Relaxed structures: Cmcm TiSi2(010) on P-4m2 AlGaAs2(001) [zincblende (100)]

5 cells of TiSi2(010) on 4 of AlGaAs2(001), with [201] along [010]; the film is strained by +1.5% and +0.3% in the plane and −0.4% along its normal. The learned potential PET-MAD placed the film on the substrate, for up to three pairs of terminations. DFT then relaxed up to 6 Å on each side of the interface, with the rest of the substrate held and the rest of the film rigid, and the same atoms of each slab alone.

The strained slab of Cmcm TiSi2(010) alone (40 Si and 20 Ti atoms), relaxed in r2SCAN+rVV10:
60
Lattice="0 7.9918 0 -7.9918 0 0 0 0 25.6" pbc="T T F"
Ti -0.41 1.203 7.145
Ti -3.606 2.802 7.145
Ti -6.803 4.4 7.145
Ti -2.008 5.998 7.145
Ti -5.205 7.597 7.145
Si -2.807 0.404 7.304
Si -6.004 2.002 7.304
Si -1.209 3.601 7.304
Si -4.406 5.199 7.304
Si -7.603 6.798 7.304
Si -4.406 1.203 9.038
Si -7.602 2.802 9.038
Si -2.807 4.4 9.038
Si -6.004 5.998 9.038
Si -1.209 7.597 9.038
Ti -6.803 0.404 9.717
Ti -2.008 2.003 9.717
Ti -5.205 3.601 9.717
Ti -0.41 5.199 9.717
Ti -3.606 6.798 9.717
Si -2.807 0.405 11.687
Si -0.41 1.204 11.682
Si -6.004 2.003 11.687
Si -3.606 2.803 11.682
Si -1.209 3.601 11.687
Si -6.803 4.401 11.682
Si -4.406 5.2 11.687
Si -2.008 5.999 11.682
Si -7.603 6.798 11.687
Si -5.205 7.598 11.682
Ti -4.405 1.204 13.672
Ti -7.602 2.803 13.672
Ti -2.807 4.401 13.672
Ti -6.004 6 13.672
Ti -1.209 7.598 13.672
Si -6.802 0.405 14.276
Si -2.007 2.003 14.276
Si -5.204 3.601 14.276
Si -0.409 5.2 14.276
Si -3.605 6.798 14.276
Si -0.411 1.206 15.899
Si -3.607 2.804 15.899
Si -6.804 4.403 15.899
Si -2.009 6.001 15.899
Si -5.206 7.6 15.899
Ti -2.806 0.406 16.37
Ti -6.003 2.005 16.37
Ti -1.208 3.603 16.37
Ti -4.405 5.202 16.37
Ti -7.601 6.8 16.37
Si -6.802 0.407 18.394
Si -4.409 1.21 18.379
Si -2.007 2.005 18.394
Si -7.606 2.808 18.379
Si -5.204 3.604 18.394
Si -2.81 4.407 18.379
Si -0.408 5.202 18.394
Si -6.007 6.005 18.379
Si -3.605 6.8 18.394
Si -1.212 7.603 18.379

The interface (16 Al, 32 As, 16 Ga, 40 Si and 20 Ti atoms), relaxed in r2SCAN+rVV10:
124
Lattice="0 7.9918 0 -7.9918 0 0 0 0 48" pbc="T T F"
Ga 0 0 6.942
Ga -3.996 3.996 6.942
As -3.996 1.713 6.994
As -0.003 2.283 6.991
As 0 5.709 6.994
As -3.999 6.279 6.991
Al -5.995 1.995 8.486
Al -1.999 1.995 8.488
Al -5.995 5.99 8.488
Al -1.999 5.991 8.486
As -5.988 3.992 9.923
As -2.003 3.994 9.924
As -5.999 7.989 9.924
As -1.992 7.988 9.923
Ga -3.996 0 11.337
Ga 0 0 11.337
Ga -3.996 3.996 11.337
Ga 0 3.996 11.337
As -3.996 1.998 12.758
As 0 1.998 12.758
As -3.996 5.994 12.758
As 0 5.994 12.758
Al -5.994 1.998 14.173
Al -1.998 1.998 14.173
Al -5.994 5.994 14.173
Al -1.998 5.994 14.173
As -5.994 0 15.588
As -1.998 0 15.588
As -5.994 3.996 15.588
As -1.998 3.996 15.588
Ga -3.996 0 17.009
Ga 0 0 17.009
Ga -3.996 3.996 17.009
Ga 0 3.996 17.009
As -3.996 1.998 18.43
As 0 1.998 18.43
As -3.996 5.994 18.43
As 0 5.994 18.43
Al -5.994 1.998 19.845
Al -1.998 1.998 19.845
Al -5.994 5.994 19.845
Al -1.998 5.994 19.845
As -5.994 0 21.259
As -1.998 0 21.259
As -5.994 3.996 21.259
As -1.998 3.996 21.259
Ga -0.011 0.018 22.688
Ga -7.984 3.999 22.668
Ga -3.996 3.994 22.689
Ga -3.989 7.974 22.654
As -4.043 1.958 24.062
As -0.002 2.025 24.115
As -3.908 6.009 24.109
As -0.03 5.99 24.085
Al -5.969 5.973 25.401
Al -2.058 2.016 25.463
Al -5.995 1.937 25.557
Al -1.956 5.967 25.663
As -5.834 4.01 26.819
As -1.562 0.109 26.905
As -2.396 3.865 27.038
As -6.069 7.872 26.992
Ga -0.028 4.798 27.581
Ga -3.736 7.981 27.79
Si -7.436 7.952 29.126
Si -1.148 3.196 29.172
Si -5.862 4.729 29.191
Si -2.687 6.307 29.53
Si -4.288 1.613 29.608
Ti -1.843 0.74 29.821
Ti -6.692 2.376 29.939
Ti -3.454 3.945 29.943
Ti -5.102 7.156 29.9
Ti -0.252 5.599 29.996
Si -5.889 0.774 31.869
Si -0.292 1.572 31.868
Si -2.673 2.377 31.876
Si -5.093 3.17 31.903
Si -7.466 3.963 31.882
Si -1.873 4.752 31.911
Si -4.272 5.552 31.882
Si -6.658 6.364 31.899
Si -1.081 7.174 31.886
Si -3.469 7.966 31.863
Ti -4.272 1.566 33.881
Ti -1.077 3.157 33.906
Ti -5.877 4.763 33.912
Ti -2.684 6.369 33.891
Ti -7.473 7.968 33.894
Si -1.879 0.769 34.449
Si -6.674 2.367 34.449
Si -3.477 3.966 34.449
Si -0.28 5.564 34.449
Si -5.075 7.162 34.449
Si -5.874 0.769 36.026
Si -2.678 2.368 36.026
Si -7.473 3.966 36.026
Si -4.276 5.564 36.026
Si -1.079 7.163 36.026
Ti -0.279 1.568 36.585
Ti -5.074 3.166 36.585
Ti -1.877 4.765 36.585
Ti -6.672 6.363 36.585
Ti -3.475 7.961 36.585
Si -1.876 0.773 38.597
Si -4.278 1.569 38.583
Si -6.671 2.372 38.597
Si -1.081 3.168 38.583
Si -3.474 3.97 38.597
Si -5.876 4.766 38.583
Si -0.278 5.569 38.597
Si -2.68 6.364 38.583
Si -5.073 7.167 38.597
Si -7.475 7.963 38.583
Ti -5.881 0.766 40.551
Ti -2.684 2.365 40.551
Ti -7.479 3.963 40.551
Ti -4.282 5.561 40.551
Ti -1.086 7.16 40.551
Si -0.286 1.564 41.114
Si -5.081 3.162 41.114
Si -1.884 4.76 41.114
Si -6.679 6.359 41.114
Si -3.483 7.957 41.114

The strained slab of Cmcm TiSi2(010) alone (40 Si and 20 Ti atoms), relaxed in r2SCAN+rVV10:
60
Lattice="0 7.9918 0 -7.9918 0 0 0 0 25.6" pbc="T T F"
Si -4.255 1.559 7.033
Si -1.059 3.158 7.032
Si -5.854 4.756 7.032
Si -2.657 6.354 7.032
Si -7.452 7.953 7.032
Ti -1.858 0.76 7.49
Ti -6.653 2.358 7.49
Ti -3.456 3.957 7.49
Ti -0.26 5.555 7.49
Ti -5.055 7.153 7.49
Si -5.854 0.76 9.45
Si -2.657 2.359 9.45
Si -0.26 1.56 9.455
Si -5.055 3.158 9.455
Si -7.452 3.957 9.45
Si -1.858 4.756 9.455
Si -4.255 5.555 9.45
Si -6.653 6.354 9.455
Si -1.059 7.154 9.45
Si -3.456 7.953 9.455
Ti -4.256 1.559 11.441
Ti -1.059 3.158 11.441
Ti -5.854 4.756 11.441
Ti -2.657 6.354 11.441
Ti -7.452 7.953 11.441
Si -1.858 0.76 12.017
Si -6.653 2.358 12.017
Si -3.456 3.957 12.017
Si -0.26 5.555 12.017
Si -5.055 7.154 12.017
Si -5.854 0.76 13.594
Si -2.657 2.359 13.594
Si -7.452 3.957 13.594
Si -4.255 5.556 13.594
Si -1.059 7.154 13.594
Ti -0.258 1.559 14.153
Ti -5.053 3.158 14.153
Ti -1.856 4.756 14.153
Ti -6.652 6.354 14.153
Ti -3.455 7.952 14.153
Si -1.855 0.764 16.165
Si -4.257 1.56 16.151
Si -6.65 2.363 16.165
Si -1.061 3.159 16.151
Si -3.454 3.961 16.165
Si -5.856 4.757 16.151
Si -0.257 5.56 16.165
Si -2.659 6.356 16.151
Si -5.052 7.158 16.165
Si -7.454 7.954 16.151
Ti -5.86 0.757 18.12
Ti -2.663 2.356 18.12
Ti -7.458 3.954 18.12
Ti -4.262 5.553 18.12
Ti -1.065 7.151 18.12
Si -0.265 1.555 18.682
Si -5.06 3.153 18.682
Si -1.863 4.752 18.682
Si -6.659 6.35 18.682
Si -3.462 7.948 18.682

The interface (16 Al, 32 As, 16 Ga, 40 Si and 20 Ti atoms), relaxed in r2SCAN+rVV10:
124
Lattice="0 7.9918 0 -7.9918 0 0 0 0 48" pbc="T T F"
Ga 0 0 7.085
As -3.996 1.713 7.137
As -0.003 2.283 7.134
Ga -3.996 3.996 7.085
As 0 5.709 7.137
As -3.999 6.279 7.134
Al -5.995 1.995 8.629
Al -1.999 1.995 8.63
Al -5.995 5.99 8.63
Al -1.999 5.991 8.629
As -5.988 3.992 10.066
As -2.003 3.994 10.067
As -5.999 7.989 10.067
As -1.992 7.988 10.066
Ga -3.996 0 11.479
Ga 0 0 11.479
Ga -3.996 3.996 11.479
Ga 0 3.996 11.479
As -3.996 1.998 12.9
As 0 1.998 12.9
As -3.996 5.994 12.9
As 0 5.994 12.9
Al -5.994 1.998 14.316
Al -1.998 1.998 14.316
Al -5.994 5.994 14.316
Al -1.998 5.994 14.316
As -5.994 0 15.73
As -1.998 0 15.73
As -5.994 3.996 15.73
As -1.998 3.996 15.73
Ga -3.996 0 17.151
Ga 0 0 17.151
Ga -3.996 3.996 17.151
Ga 0 3.996 17.151
As -3.996 1.998 18.572
As 0 1.998 18.572
As -3.996 5.994 18.572
As 0 5.994 18.572
Al -5.994 1.998 19.987
Al -1.998 1.998 19.987
Al -5.994 5.994 19.987
Al -1.998 5.994 19.987
As -5.994 0 21.402
As -1.998 0 21.402
As -5.994 3.996 21.402
As -1.998 3.996 21.402
Ga -4.003 0.008 22.795
Ga -7.986 3.988 22.795
Ga -4.001 4.002 22.847
Ga -7.987 7.986 22.847
As -7.968 2.031 24.247
As -4.021 1.965 24.247
As -7.989 5.945 24.241
As -3.999 6.044 24.241
Al -1.998 1.999 25.627
Al -5.995 1.998 25.734
Al -5.995 5.994 25.679
Al -1.998 5.994 25.669
As -1.609 0.02 27.04
As -2.394 3.977 27.038
As -5.757 4.022 27.127
As -6.238 7.967 27.127
Ga -0.105 4.079 27.753
Ga -3.899 7.909 27.754
Si -1.196 0.311 29.646
Si -2.809 3.686 29.647
Si -5.179 4.354 29.621
Si -6.816 7.635 29.622
Si -3.7 1.31 29.717
Si -0.305 2.687 29.717
Si -7.598 5.296 29.805
Si -4.398 6.693 29.805
Si -5.998 1.998 29.858
Si -2.002 5.994 29.93
Ti -2.002 1.998 31.614
Ti -5.225 0.38 31.72
Ti -6.772 3.617 31.72
Ti -3.603 5.192 31.813
Ti -0.403 6.798 31.812
Si -7.601 1.202 32.283
Si -4.395 2.795 32.282
Si -1.217 4.394 32.284
Si -5.999 5.995 32.337
Si -2.788 7.595 32.284
Si -3.596 1.201 33.883
Si -0.41 2.796 33.883
Si -5.194 4.388 33.907
Si -2.002 5.994 33.898
Si -6.803 7.601 33.907
Ti -1.203 0.4 34.453
Ti -5.998 1.999 34.453
Ti -2.802 3.597 34.453
Ti -7.597 5.195 34.453
Ti -4.4 6.794 34.453
Si -5.2 0.4 36.43
Si -7.598 1.201 36.436
Si -2.004 1.998 36.43
Si -4.401 2.799 36.436
Si -6.799 3.596 36.43
Si -1.205 4.397 36.436
Si -3.602 5.195 36.43
Si -6 5.996 36.436
Si -0.405 6.793 36.43
Si -2.803 7.594 36.436
Ti -3.602 1.199 38.389
Ti -0.405 2.797 38.389
Ti -5.2 4.395 38.389
Ti -2.003 5.994 38.389
Ti -6.798 7.592 38.389
Si -1.204 0.399 39.033
Si -6 1.997 39.033
Si -2.803 3.595 39.033
Si -7.598 5.194 39.033
Si -4.401 6.792 39.033
Si -5.205 0.4 40.758
Si -2.008 1.998 40.758
Si -6.803 3.596 40.758
Si -3.606 5.195 40.758
Si -0.41 6.793 40.758
Ti -7.6 1.198 40.928
Ti -4.404 2.797 40.928
Ti -1.207 4.395 40.928
Ti -6.002 5.993 40.928
Ti -2.805 7.592 40.928

The strained slab of Cmcm TiSi2(010) alone (40 Si and 20 Ti atoms), relaxed in r2SCAN+rVV10:
60
Lattice="0 7.9918 0 -7.9918 0 0 0 0 25.6" pbc="T T F"
Si -1.204 0.403 7.194
Si -3.602 1.201 7.164
Si -6 2.001 7.193
Si -0.405 2.8 7.164
Si -2.803 3.599 7.193
Si -5.2 4.398 7.164
Si -7.598 5.198 7.194
Si -2.004 5.997 7.165
Si -4.401 6.796 7.194
Si -6.799 7.595 7.163
Ti -5.2 0.402 9.245
Ti -2.004 2.001 9.245
Ti -6.799 3.599 9.245
Ti -3.602 5.197 9.245
Ti -0.406 6.795 9.245
Si -7.598 1.201 9.701
Si -4.401 2.8 9.701
Si -1.204 4.398 9.701
Si -6 5.996 9.7
Si -2.803 7.595 9.701
Si -3.602 1.202 11.329
Si -0.405 2.8 11.329
Si -5.2 4.398 11.329
Si -2.003 5.997 11.329
Si -6.798 7.595 11.329
Ti -1.204 0.402 11.922
Ti -5.999 2.001 11.922
Ti -2.803 3.599 11.922
Ti -7.598 5.197 11.922
Ti -4.401 6.796 11.922
Si -5.201 0.402 13.9
Si -7.599 1.203 13.906
Si -2.004 2 13.9
Si -4.402 2.801 13.906
Si -6.8 3.599 13.9
Si -1.205 4.399 13.906
Si -3.603 5.197 13.9
Si -6 5.998 13.906
Si -0.406 6.795 13.9
Si -2.804 7.596 13.906
Ti -3.603 1.201 15.859
Ti -0.406 2.799 15.859
Ti -5.201 4.397 15.859
Ti -2.004 5.996 15.859
Ti -6.799 7.594 15.859
Si -1.205 0.401 16.502
Si -6 1.999 16.502
Si -2.804 3.597 16.502
Si -7.599 5.196 16.502
Si -4.402 6.794 16.502
Si -5.205 0.402 18.227
Si -2.009 2 18.227
Si -6.804 3.599 18.227
Si -3.607 5.197 18.227
Si -0.41 6.795 18.227
Ti -7.601 1.2 18.397
Ti -4.404 2.799 18.397
Ti -1.208 4.397 18.397
Ti -6.003 5.995 18.397
Ti -2.806 7.594 18.397
